Relaxed structures: Ta6AlGe

In Ta6AlGe, one Al atom in 4 was replaced by Si or Pb. All runs used one cell of 32 atoms, in which the atoms and the lattice relaxed.

Ta6AlGe (Pm-3), relaxed in SCAN+rVV10 (VASP):
{"group": "Pm-3", "cell": {"a": 5.117}, "sites": [["Al", "1a", 0, 0, 0], ["Ge", "1b", 0.5, 0.5, 0.5], ["Ta", "6g", 0, 0.2494, 0.5]]}

Si substituting for Al in Ta6AlGe (Pm-3), 1 in 4, relaxed in r2SCAN (our DFT code):
{"group": "Im-3", "cell": {"a": 10.306}, "sites": [["Al", "6b", 0, 0, 0.5], ["Ge", "8c", 0.25, 0.25, 0.25], ["Si", "2a", 0, 0, 0], ["Ta", "24g", 0, 0.2455, 0.1242], ["Ta", "24g", 0, 0.2517, 0.3757]]}

Si substituting for Al in Ta6AlGe (Pm-3), 1 in 4, relaxed in PBEsol (our DFT code):
{"group": "Im-3", "cell": {"a": 10.248}, "sites": [["Al", "6b", 0, 0, 0.5], ["Ge", "8c", 0.25, 0.25, 0.25], ["Si", "2a", 0, 0, 0], ["Ta", "24g", 0, 0.2457, 0.1243], ["Ta", "24g", 0, 0.2515, 0.3757]]}

Si substituting for Al in Ta6AlGe (Pm-3), 1 in 4, relaxed in SCAN+rVV10 (VASP):
{"group": "Im-3", "cell": {"a": 10.218}, "sites": [["Al", "6b", 0, 0, 0.5], ["Ge", "8c", 0.25, 0.25, 0.25], ["Si", "2a", 0, 0, 0], ["Ta", "24g", 0, 0.2458, 0.1242], ["Ta", "24g", 0, 0.2516, 0.3756]]}

Si substituting for Al in Ta6AlGe (Pm-3), 1 in 4, relaxed in HSE06 (our DFT code):
{"group": "Im-3", "cell": {"a": 10.311}, "sites": [["Al", "6b", 0, 0, 0.5], ["Ge", "8c", 0.25, 0.25, 0.25], ["Si", "2a", 0, 0, 0], ["Ta", "24g", 0, 0.2441, 0.1241], ["Ta", "24g", 0, 0.2532, 0.3758]]}

Pb substituting for Al in Ta6AlGe (Pm-3), 1 in 4, relaxed in r2SCAN (our DFT code):
{"group": "Im-3", "cell": {"a": 10.374}, "sites": [["Al", "6b", 0, 0, 0.5], ["Ge", "8c", 0.25, 0.25, 0.25], ["Pb", "2a", 0, 0, 0], ["Ta", "24g", 0, 0.2485, 0.3755], ["Ta", "24g", 0, 0.26, 0.1255]]}

Pb substituting for Al in Ta6AlGe (Pm-3), 1 in 4, relaxed in PBEsol (our DFT code):
{"group": "Im-3", "cell": {"a": 10.313}, "sites": [["Al", "6b", 0, 0, 0.5], ["Ge", "8c", 0.25, 0.25, 0.25], ["Pb", "2a", 0, 0, 0], ["Ta", "24g", 0, 0.2489, 0.3753], ["Ta", "24g", 0, 0.2593, 0.1256]]}

Pb substituting for Al in Ta6AlGe (Pm-3), 1 in 4, relaxed in SCAN+rVV10 (VASP):
{"group": "Im-3", "cell": {"a": 10.282}, "sites": [["Al", "6b", 0, 0, 0.5], ["Ge", "8c", 0.25, 0.25, 0.25], ["Pb", "2a", 0, 0, 0], ["Ta", "24g", 0, 0.2491, 0.3753], ["Ta", "24g", 0, 0.259, 0.1258]]}

Pb substituting for Al in Ta6AlGe (Pm-3), 1 in 4, relaxed in HSE06 (our DFT code):
{"group": "Im-3", "cell": {"a": 10.383}, "sites": [["Al", "6b", 0, 0, 0.5], ["Ge", "8c", 0.25, 0.25, 0.25], ["Pb", "2a", 0, 0, 0], ["Ta", "24g", 0, 0.2471, 0.3749], ["Ta", "24g", 0, 0.2627, 0.1249]]}
